Relaxed structures: Pbam Ca2SnO4(010) on P63mc ZnO(0001)B

2 cells of Ca2SnO4(010) on 4 of ZnO(0001)B, with [101] along [11-20]; the film is strained by −1.1% and −2.6% in the plane and +2.0% along its normal. The learned potential PET-MAD placed the film on the substrate, for up to three pairs of terminations. DFT then relaxed up to 6 Å on each side of the interface, with the rest of the substrate held and the rest of the film rigid, and the same atoms of each slab alone.

The interface (16 Ca, 68 O, 8 Sn and 36 Zn atoms), relaxed in r2SCAN+rVV10:
128
Lattice="6.4641 0 0 3.232 5.5981 0 0 0 56" pbc="T T F"
Zn 3.262 1.895 7.123
Zn 6.437 1.898 7.128
Zn 4.85 4.635 7.128
O 1.617 0.942 7.382
O 4.85 0.963 7.395
O 3.241 3.739 7.395
O 6.46 3.741 7.399
Zn 4.848 0.887 9.33
Zn 3.189 3.76 9.333
Zn 6.507 3.761 9.336
Zn 1.617 0.937 9.467
O 3.239 1.874 10.009
O 6.459 1.873 10.009
O 4.848 4.663 10.01
O 8.081 4.67 10.048
Zn 3.232 1.866 11.984
Zn 6.464 1.866 11.984
Zn 4.848 4.665 11.984
Zn 8.08 4.665 11.984
O 1.616 0.933 12.61
O 4.848 0.933 12.61
O 3.232 3.732 12.61
O 6.464 3.732 12.61
Zn 1.616 0.933 14.585
Zn 4.848 0.933 14.585
Zn 3.232 3.732 14.585
Zn 6.464 3.732 14.585
O 3.232 1.866 15.211
O 6.464 1.866 15.211
O 4.848 4.665 15.211
O 8.08 4.665 15.211
Zn 3.232 1.866 17.186
Zn 6.464 1.866 17.186
Zn 4.848 4.665 17.186
Zn 8.08 4.665 17.186
O 1.616 0.933 17.811
O 4.848 0.933 17.811
O 3.232 3.732 17.811
O 6.464 3.732 17.811
Zn 1.616 0.933 19.787
Zn 4.848 0.933 19.787
Zn 3.232 3.732 19.787
Zn 6.464 3.732 19.787
O 3.232 1.866 20.413
O 6.464 1.866 20.413
O 4.848 4.665 20.413
O 8.08 4.665 20.413
Zn 3.232 1.866 22.388
Zn 6.464 1.866 22.388
Zn 4.848 4.665 22.388
Zn 8.08 4.665 22.388
O 1.616 0.933 23.013
O 4.848 0.933 23.013
O 3.232 3.732 23.013
O 6.464 3.732 23.013
Zn 4.835 0.922 24.987
Zn 1.593 0.953 24.967
Zn 3.254 3.741 24.98
Zn 6.473 3.697 24.967
O 3.213 1.87 25.583
O 8.076 4.642 25.583
O 4.884 4.683 25.598
O 6.448 1.854 25.675
Zn 3.204 1.866 27.543
Zn 8.072 4.633 27.543
Zn 4.963 4.726 27.531
Zn 6.347 1.793 27.649
O 3.308 3.77 28.032
O 4.731 0.86 28.166
O 1.606 0.954 28.402
O 6.483 3.705 28.402
Zn 3.674 3.98 29.891
Ca 3.334 0.052 30.034
Ca 7.618 2.526 30.25
O 3.4 2.154 30.605
O 8.42 4.656 30.604
O 4.667 4.554 31.518
O 6.27 1.747 31.833
Sn 4.35 2.487 32.36
Sn 9.183 5.312 32.36
O 4.103 0.496 32.87
O 2.592 3.355 33.035
Ca 7.345 2.367 34.085
Ca 5.729 5.166 34.114
O 0.286 0.152 34.169
O 5.13 2.96 34.169
O 2.682 1.53 35.365
Ca 3.297 3.762 35.444
O 7.521 4.345 35.365
Ca 4.925 0.97 35.468
O 6.55 1.911 36.781
O 4.934 4.71 36.781
Sn 2.019 1.157 37.24
Sn 6.868 3.957 37.24
O 3.952 0.405 37.7
O 2.336 3.204 37.7
Ca 5.583 1.365 39.021
Ca 3.967 4.164 39.021
O 1.366 0.794 39.132
O 6.214 3.593 39.132
O 3.791 2.194 40.284
O 8.639 4.993 40.284
Ca 8.007 2.765 40.394
Ca 6.391 5.564 40.394
O 6.377 1.806 41.716
O 4.761 4.605 41.716
Sn 4.444 2.559 42.176
Sn 9.292 5.358 42.176
O 4.126 0.512 42.636
O 2.51 3.311 42.636
Ca 7.342 2.35 43.956
Ca 5.726 5.149 43.956
O 0.252 0.13 44.051
O 5.1 2.929 44.051
O 2.68 1.529 45.22
O 7.528 4.328 45.22
Ca 4.913 0.953 45.288
Ca 3.297 3.752 45.288
O 6.572 1.911 46.566
O 4.956 4.71 46.566
Sn 2.029 1.154 47.114
Sn 6.877 3.953 47.114
O 3.984 0.417 47.535
O 2.368 3.216 47.535
Ca 5.665 1.388 48.684
Ca 4.048 4.187 48.684
O 1.195 0.673 48.89
O 6.043 3.473 48.89

The strained slab of Pbam Ca2SnO4(010) alone (16 Ca, 32 O and 8 Sn atoms), relaxed in r2SCAN+rVV10:
56
Lattice="6.4641 0 0 3.232 5.5981 0 0 0 32" pbc="T T F"
O 3.613 2.079 6.807
O 8.462 4.878 6.807
Ca 1.62 2.794 7.029
Ca 6.468 5.593 7.029
O 6.398 1.821 8.162
O 4.782 4.62 8.162
Sn 4.449 2.561 8.582
Sn 9.297 5.36 8.582
O 4.143 0.519 9.132
O 2.527 3.318 9.132
Ca 7.336 2.362 10.425
Ca 5.72 5.161 10.424
O 0.252 0.139 10.477
O 5.1 2.938 10.477
Ca 4.916 0.965 11.742
O 2.673 1.536 11.656
Ca 3.3 3.764 11.742
O 7.521 4.335 11.656
O 6.548 1.91 13.074
O 4.932 4.709 13.074
Sn 2.017 1.157 13.533
Sn 6.866 3.956 13.533
O 3.95 0.404 13.993
O 2.334 3.203 13.993
Ca 5.581 1.365 15.314
Ca 3.965 4.163 15.314
O 1.364 0.793 15.425
O 6.212 3.592 15.425
O 3.789 2.193 16.577
O 8.637 4.992 16.577
Ca 8.005 2.764 16.687
Ca 6.389 5.563 16.687
O 6.375 1.805 18.009
O 4.759 4.604 18.009
Sn 4.442 2.558 18.469
Sn 9.29 5.357 18.469
O 4.124 0.511 18.93
O 2.508 3.31 18.93
Ca 7.34 2.349 20.25
Ca 5.724 5.148 20.25
O 0.25 0.129 20.345
O 5.098 2.928 20.345
O 2.678 1.528 21.513
O 7.526 4.327 21.513
Ca 4.911 0.952 21.581
Ca 3.295 3.751 21.581
O 6.57 1.91 22.859
O 4.954 4.709 22.859
Sn 2.027 1.153 23.407
Sn 6.875 3.952 23.407
O 3.982 0.416 23.828
O 2.366 3.215 23.828
Ca 5.663 1.387 24.977
Ca 4.047 4.186 24.977
O 1.193 0.673 25.183
O 6.041 3.472 25.183

The interface (16 Ca, 68 O, 8 Sn and 36 Zn atoms), relaxed in r2SCAN+rVV10:
128
Lattice="6.4641 0 0 3.232 5.5981 0 0 0 56" pbc="T T F"
Zn 3.262 1.895 7.117
Zn 6.437 1.898 7.122
Zn 4.85 4.635 7.122
O 1.617 0.942 7.377
O 4.85 0.963 7.389
O 3.241 3.739 7.389
O 6.46 3.741 7.393
Zn 4.848 0.887 9.324
Zn 3.189 3.76 9.327
Zn 6.507 3.761 9.33
Zn 1.617 0.937 9.461
O 3.239 1.874 10.003
O 6.459 1.873 10.003
O 4.848 4.663 10.004
O 8.081 4.67 10.042
Zn 3.232 1.866 11.978
Zn 6.464 1.866 11.978
Zn 4.848 4.665 11.978
Zn 8.08 4.665 11.978
O 1.616 0.933 12.604
O 4.848 0.933 12.604
O 3.232 3.732 12.604
O 6.464 3.732 12.604
Zn 1.616 0.933 14.579
Zn 4.848 0.933 14.579
Zn 3.232 3.732 14.579
Zn 6.464 3.732 14.579
O 3.232 1.866 15.205
O 6.464 1.866 15.205
O 4.848 4.665 15.205
O 8.08 4.665 15.205
Zn 3.232 1.866 17.18
Zn 6.464 1.866 17.18
Zn 4.848 4.665 17.18
Zn 8.08 4.665 17.18
O 1.616 0.933 17.806
O 4.848 0.933 17.806
O 3.232 3.732 17.806
O 6.464 3.732 17.806
Zn 1.616 0.933 19.781
Zn 4.848 0.933 19.781
Zn 3.232 3.732 19.781
Zn 6.464 3.732 19.781
O 3.232 1.866 20.407
O 6.464 1.866 20.407
O 4.848 4.665 20.407
O 8.08 4.665 20.407
Zn 3.232 1.866 22.382
Zn 6.464 1.866 22.382
Zn 4.848 4.665 22.382
Zn 8.08 4.665 22.382
O 1.616 0.933 23.008
O 4.848 0.933 23.008
O 3.232 3.732 23.008
O 6.464 3.732 23.008
Zn 4.882 0.91 24.93
Zn 1.614 0.869 24.996
Zn 3.284 3.761 24.996
Zn 6.39 3.772 24.981
O 3.257 1.848 25.519
O 6.458 1.881 25.617
O 8.062 4.658 25.617
O 4.839 4.667 25.681
Zn 3.452 1.733 27.401
Zn 6.473 1.851 27.52
Zn 8.092 4.656 27.521
O 1.718 1.038 28.165
O 3.186 3.582 28.165
O 4.933 0.878 28.402
Zn 4.505 4.856 28.605
O 6.799 3.532 28.686
Zn 1.965 2.591 29.409
Ca 5.32 2.491 30.379
Ca 6.96 5.333 30.379
O 4.754 4.712 30.564
O 3.099 1.935 30.757
O 5.572 0.507 31.685
O 7.225 3.285 31.672
Ca 1.385 1.006 31.943
Ca 3.047 3.884 31.943
O 3.03 0.089 33.197
O 4.663 2.918 33.197
Sn 4.951 0.866 33.596
Sn 6.594 3.649 33.598
O 6.903 1.596 34.063
O 8.527 4.409 34.063
Ca 2.082 0.653 35.409
Ca 3.701 3.459 35.409
O 4.326 1.227 35.496
O 5.954 4.019 35.499
O 1.901 2.626 36.646
O 3.517 5.425 36.646
Ca 6.117 2.056 36.756
Ca 7.733 4.855 36.756
O 2.871 0.215 38.078
O 4.487 3.014 38.078
Sn 2.554 2.262 38.538
Sn 4.17 5.061 38.538
O 7.084 1.51 38.998
O 8.7 4.309 38.998
Ca 5.453 2.47 40.319
Ca 7.069 5.269 40.319
O 3.208 1.897 40.429
O 4.824 4.696 40.429
O 5.63 0.498 41.583
O 7.246 3.297 41.583
Ca 1.412 1.071 41.692
Ca 3.028 3.869 41.692
O 3.044 0.111 43.014
O 4.66 2.91 43.014
Sn 4.978 0.864 43.473
Sn 6.594 3.663 43.473
O 6.912 1.616 43.899
O 8.528 4.415 43.899
Ca 2.077 0.671 45.191
Ca 3.693 3.47 45.191
O 4.325 1.239 45.366
O 5.941 4.038 45.366
O 1.886 2.648 46.438
O 3.502 5.447 46.438
Ca 6.115 2.073 46.677
Ca 7.731 4.872 46.677
O 2.882 0.207 47.94
O 4.498 3.006 47.94
Sn 2.573 2.252 48.284
Sn 4.189 5.051 48.284
O 7.25 1.419 48.889
O 8.866 4.218 48.889

The strained slab of Pbam Ca2SnO4(010) alone (16 Ca, 32 O and 8 Sn atoms), relaxed in r2SCAN+rVV10:
56
Lattice="6.4641 0 0 3.232 5.5981 0 0 0 32" pbc="T T F"
O 3.174 1.892 6.884
Ca 5.254 2.557 6.894
O 4.79 4.691 6.884
Ca 6.87 5.356 6.894
O 5.604 0.489 7.937
O 7.22 3.288 7.937
Ca 1.401 1.05 8.08
Ca 3.017 3.849 8.08
O 3.06 0.092 9.404
O 4.676 2.891 9.404
Sn 4.986 0.846 9.854
Sn 6.602 3.645 9.854
O 6.917 1.597 10.308
O 8.533 4.396 10.308
Ca 2.089 0.653 11.627
Ca 3.705 3.453 11.627
O 4.334 1.222 11.739
O 5.95 4.021 11.739
O 1.911 2.62 12.881
O 3.528 5.419 12.881
Ca 6.128 2.05 12.991
Ca 7.744 4.849 12.991
O 2.881 0.209 14.313
O 4.498 3.008 14.313
Sn 2.565 2.256 14.773
Sn 4.181 5.055 14.773
O 7.095 1.504 15.233
O 8.711 4.302 15.233
Ca 5.463 2.464 16.553
Ca 7.079 5.263 16.553
O 3.218 1.891 16.664
O 4.835 4.69 16.664
O 5.641 0.492 17.817
O 7.257 3.291 17.817
Ca 1.422 1.065 17.927
Ca 3.038 3.864 17.927
O 3.055 0.105 19.249
O 4.671 2.904 19.249
Sn 4.988 0.858 19.708
Sn 6.604 3.657 19.708
O 6.922 1.61 20.134
O 8.538 4.409 20.134
Ca 2.088 0.665 21.426
Ca 3.704 3.464 21.426
O 4.335 1.233 21.601
O 5.951 4.032 21.601
O 1.897 2.642 22.673
O 3.513 5.441 22.673
Ca 6.125 2.067 22.912
Ca 7.742 4.867 22.912
O 2.893 0.201 24.174
O 4.508 3 24.174
Sn 2.584 2.246 24.519
Sn 4.2 5.045 24.519
O 7.261 1.413 25.123
O 8.877 4.212 25.123

The interface (16 Ca, 68 O, 8 Sn and 36 Zn atoms), relaxed in r2SCAN+rVV10:
128
Lattice="6.4641 0 0 3.232 5.5981 0 0 0 56" pbc="T T F"
Zn 3.262 1.895 7.376
Zn 6.437 1.898 7.381
Zn 4.85 4.635 7.381
O 1.617 0.942 7.636
O 4.85 0.963 7.649
O 3.241 3.739 7.648
O 6.46 3.741 7.652
Zn 4.848 0.887 9.583
Zn 3.189 3.76 9.587
Zn 6.507 3.761 9.59
Zn 1.617 0.937 9.72
O 3.239 1.874 10.263
O 6.459 1.873 10.263
O 4.848 4.663 10.263
O 8.081 4.67 10.301
Zn 3.232 1.866 12.238
Zn 6.464 1.866 12.238
Zn 4.848 4.665 12.238
Zn 8.08 4.665 12.238
O 1.616 0.933 12.863
O 4.848 0.933 12.863
O 3.232 3.732 12.863
O 6.464 3.732 12.863
Zn 1.616 0.933 14.839
Zn 4.848 0.933 14.839
Zn 3.232 3.732 14.839
Zn 6.464 3.732 14.839
O 3.232 1.866 15.464
O 6.464 1.866 15.464
O 4.848 4.665 15.464
O 8.08 4.665 15.464
Zn 3.232 1.866 17.439
Zn 6.464 1.866 17.439
Zn 4.848 4.665 17.439
Zn 8.08 4.665 17.439
O 1.616 0.933 18.065
O 4.848 0.933 18.065
O 3.232 3.732 18.065
O 6.464 3.732 18.065
Zn 1.616 0.933 20.04
Zn 4.848 0.933 20.04
Zn 3.232 3.732 20.04
Zn 6.464 3.732 20.04
O 3.232 1.866 20.666
O 6.464 1.866 20.666
O 4.848 4.665 20.666
O 8.08 4.665 20.666
Zn 3.232 1.866 22.641
Zn 6.464 1.866 22.641
Zn 4.848 4.665 22.641
Zn 8.08 4.665 22.641
O 1.616 0.933 23.267
O 4.848 0.933 23.267
O 3.232 3.732 23.267
O 6.464 3.732 23.267
Zn 4.897 0.937 25.219
Zn 1.57 0.956 25.249
Zn 3.204 3.745 25.244
Zn 6.482 3.682 25.219
O 3.252 1.849 25.743
O 4.869 4.651 25.744
O 8.039 4.685 25.928
O 6.439 1.877 26.013
Zn 3.271 1.736 27.674
Zn 4.974 4.688 27.676
Zn 8.02 4.692 27.885
O 3.275 3.701 28.029
Zn 6.552 1.808 28.084
O 1.714 0.871 28.247
O 4.802 0.942 28.718
O 6.426 3.756 28.718
Zn 3.567 3.528 29.811
O 6.813 1.655 30.527
O 8.553 4.383 30.622
Sn 4.969 0.835 30.833
Sn 6.601 3.663 30.833
O 3.098 0.068 31.282
O 4.577 2.946 31.251
Ca 1.398 1.049 32.52
O 5.575 0.532 32.774
O 7.166 3.289 32.774
Ca 2.937 3.893 32.814
O 3.161 1.89 33.906
O 4.783 4.7 33.906
Ca 7.004 5.277 34.015
Ca 5.446 2.444 34.055
O 8.668 4.314 35.315
O 7.046 1.518 35.381
Sn 2.518 2.269 35.798
Sn 4.134 5.068 35.798
O 2.835 0.223 36.258
O 4.451 3.022 36.258
Ca 6.082 2.061 37.58
Ca 7.697 4.86 37.58
O 1.865 2.633 37.69
O 3.481 5.432 37.69
O 4.289 1.232 38.842
O 5.905 4.031 38.842
Ca 2.041 0.662 38.953
Ca 3.657 3.461 38.953
O 6.875 1.621 40.275
O 8.491 4.42 40.275
Sn 4.942 0.868 40.734
Sn 6.559 3.667 40.734
O 3.008 0.116 41.195
O 4.625 2.915 41.195
Ca 1.377 1.077 42.515
Ca 2.993 3.876 42.515
O 5.596 0.503 42.625
O 7.212 3.302 42.625
O 3.171 1.903 43.779
O 4.787 4.702 43.779
Ca 5.416 2.476 43.888
Ca 7.032 5.275 43.888
O 7.056 1.528 45.198
O 8.672 4.327 45.198
Sn 2.523 2.279 45.664
Sn 4.139 5.078 45.664
O 2.835 0.232 46.1
O 4.451 3.031 46.1
Ca 6.103 2.078 47.435
Ca 7.719 4.877 47.435
O 1.901 2.637 47.575
O 3.517 5.436 47.575
Ca 2.249 0.571 48.642
O 4.329 1.236 48.631
Ca 3.865 3.37 48.642
O 5.945 4.035 48.631

The strained slab of Pbam Ca2SnO4(010) alone (16 Ca, 32 O and 8 Sn atoms), relaxed in r2SCAN+rVV10:
56
Lattice="6.4641 0 0 3.232 5.5981 0 0 0 32" pbc="T T F"
O 6.721 1.706 6.884
O 8.337 4.505 6.884
Sn 4.929 0.874 7.464
Sn 6.545 3.673 7.464
O 3.007 0.118 7.819
O 4.623 2.917 7.819
Ca 1.386 1.054 9.077
Ca 3.002 3.853 9.076
O 5.612 0.48 9.312
O 7.228 3.279 9.312
O 3.174 1.887 10.389
O 4.79 4.686 10.389
Ca 5.424 2.454 10.559
Ca 7.04 5.253 10.559
O 7.052 1.511 11.854
O 8.668 4.311 11.854
Sn 2.522 2.264 12.283
Sn 4.138 5.063 12.283
O 2.839 0.217 12.742
O 4.455 3.016 12.742
Ca 6.086 2.056 14.064
Ca 7.702 4.855 14.064
O 1.869 2.627 14.174
O 3.485 5.426 14.174
O 4.293 1.227 15.326
O 5.909 4.026 15.326
Ca 2.045 0.656 15.437
Ca 3.661 3.455 15.437
O 6.879 1.615 16.759
O 8.495 4.414 16.759
Sn 4.947 0.863 17.218
Sn 6.563 3.662 17.218
O 3.013 0.11 17.679
O 4.629 2.909 17.679
Ca 1.381 1.071 18.999
Ca 2.997 3.87 18.999
O 5.6 0.498 19.11
O 7.216 3.297 19.11
O 3.175 1.897 20.263
O 4.791 4.696 20.263
Ca 5.42 2.47 20.372
Ca 7.036 5.269 20.372
O 7.06 1.522 21.683
O 8.676 4.321 21.683
Sn 2.528 2.273 22.148
Sn 4.144 5.072 22.148
O 2.839 0.227 22.584
O 4.455 3.026 22.584
Ca 6.107 2.073 23.919
Ca 7.723 4.872 23.919
O 1.905 2.631 24.059
O 3.521 5.43 24.059
Ca 2.254 0.565 25.126
O 4.333 1.23 25.115
Ca 3.87 3.364 25.126
O 5.949 4.029 25.115
